Relaxed crystal structures

Sr3Ga3Ge2TaO14 (P321), relaxed in r2SCAN:
{"group": "P321", "cell": {"a": 8.395, "c": 5.118}, "sites": [["Sr", "3e", 0.4248, 0, 0], ["Ga", "3f", 0.7516, 0, 0.5], ["Ge", "2d", "1/3", "2/3", 0.4688], ["Ta", "1a", 0, 0, 0], ["O", "2d", "1/3", "2/3", 0.8038], ["O", "6g", 0.0905, 0.2183, 0.7674], ["O", "6g", 0.1589, 0.6951, 0.3204]]}

Ca2LaTaO6 (Pc), relaxed in r2SCAN:
{"group": "Pc", "cell": {"a": 5.661, "b": 5.901, "c": 9.926, "beta": 124.64}, "sites": [["Ca", "2a", 0, 0.1954, 0], ["Ca", "2a", 0.2287, 0.2478, 0.7458], ["La", "2a", 0.4611, 0.3029, 0.4909], ["Ta", "2a", 0.7268, 0.2476, 0.2435], ["O", "2a", 0.0669, 0.068, 0.2984], ["O", "2a", 0.3899, 0.4278, 0.1931], ["O", "2a", 0.4829, 0.0307, 0.6759], ["O", "2a", 0.6167, 0.2979, 0.0162], ["O", "2a", 0.8459, 0.1951, 0.4742], ["O", "2a", 0.9691, 0.4708, 0.8132]]}

KTiTaO5 (Pnma), relaxed in HSEsol:
{"group": "Pnma", "cell": {"a": 6.366, "b": 3.762, "c": 18.415}, "sites": [["K", "4c", 0.2191, 0.25, 0.1959], ["Ti", "4c", 0.1805, 0.25, 0.534], ["Ta", "4c", 0.2273, 0.25, 0.8913], ["O", "4c", 0.0357, 0.25, 0.6194], ["O", "4c", 0.1571, 0.25, 0.7977], ["O", "4c", 0.2616, 0.25, 0.4211], ["O", "4c", 0.355, 0.25, 0.0087], ["O", "4c", 0.4346, 0.25, 0.5714]]}

Li7TaO6 (R3), relaxed in r2SCAN:
{"group": "R3", "cell": {"a": 5.516, "c": 14.574}, "sites": [["Li", "3a", 0, 0, 0], ["Li", "9b", 0.0059, 0.3893, 0.4619], ["Li", "9b", 0.0163, 0.7291, 0.564], ["Ta", "3a", 0, 0, 0.3475], ["O", "9b", 0.0487, 0.6766, 0.0949], ["O", "9b", 0.0555, 0.3539, 0.932]]}

Li7TaO6 (P1), relaxed in r2SCAN:
{"group": "P1", "cell": {"a": 5.946, "b": 5.815, "c": 5.916, "alpha": 54.62, "beta": 54.18, "gamma": 53.62}, "sites": [["Ta", "1a", 0, 0, 0], ["Li", "1a", 0.3412, 0.3112, 0.3611], ["Li", "1a", 0.6194, 0.6893, 0.6517], ["Li", "1a", 0.0999, 0.5286, 0.7576], ["Li", "1a", 0.4651, 0.7582, 0.1679], ["Li", "1a", 0.7933, 0.0813, 0.5117], ["Li", "1a", 0.9011, 0.4951, 0.2546], ["Li", "1a", 0.4967, 0.229, 0.9107], ["O", "1a", 0.7782, 0.3714, 0.114], ["O", "1a", 0.382, 0.0783, 0.7807], ["O", "1a", 0.0764, 0.7524, 0.3831], ["O", "1a", 0.2292, 0.6087, 0.9334], ["O", "1a", 0.6261, 0.9184, 0.2303], ["O", "1a", 0.8888, 0.243, 0.6458]]}

KTiTaO5 (Pnma), relaxed in r2SCAN:
{"group": "Pnma", "cell": {"a": 6.513, "b": 3.8, "c": 18.299}, "sites": [["K", "4c", 0.1679, 0.25, 0.2011], ["Ta", "4c", 0.2051, 0.25, 0.5318], ["Ti", "4c", 0.2508, 0.25, 0.8856], ["O", "4c", 0.0509, 0.25, 0.6192], ["O", "4c", 0.1785, 0.25, 0.7969], ["O", "4c", 0.248, 0.25, 0.4197], ["O", "4c", 0.355, 0.25, 0.0111], ["O", "4c", 0.4582, 0.25, 0.5716]]}
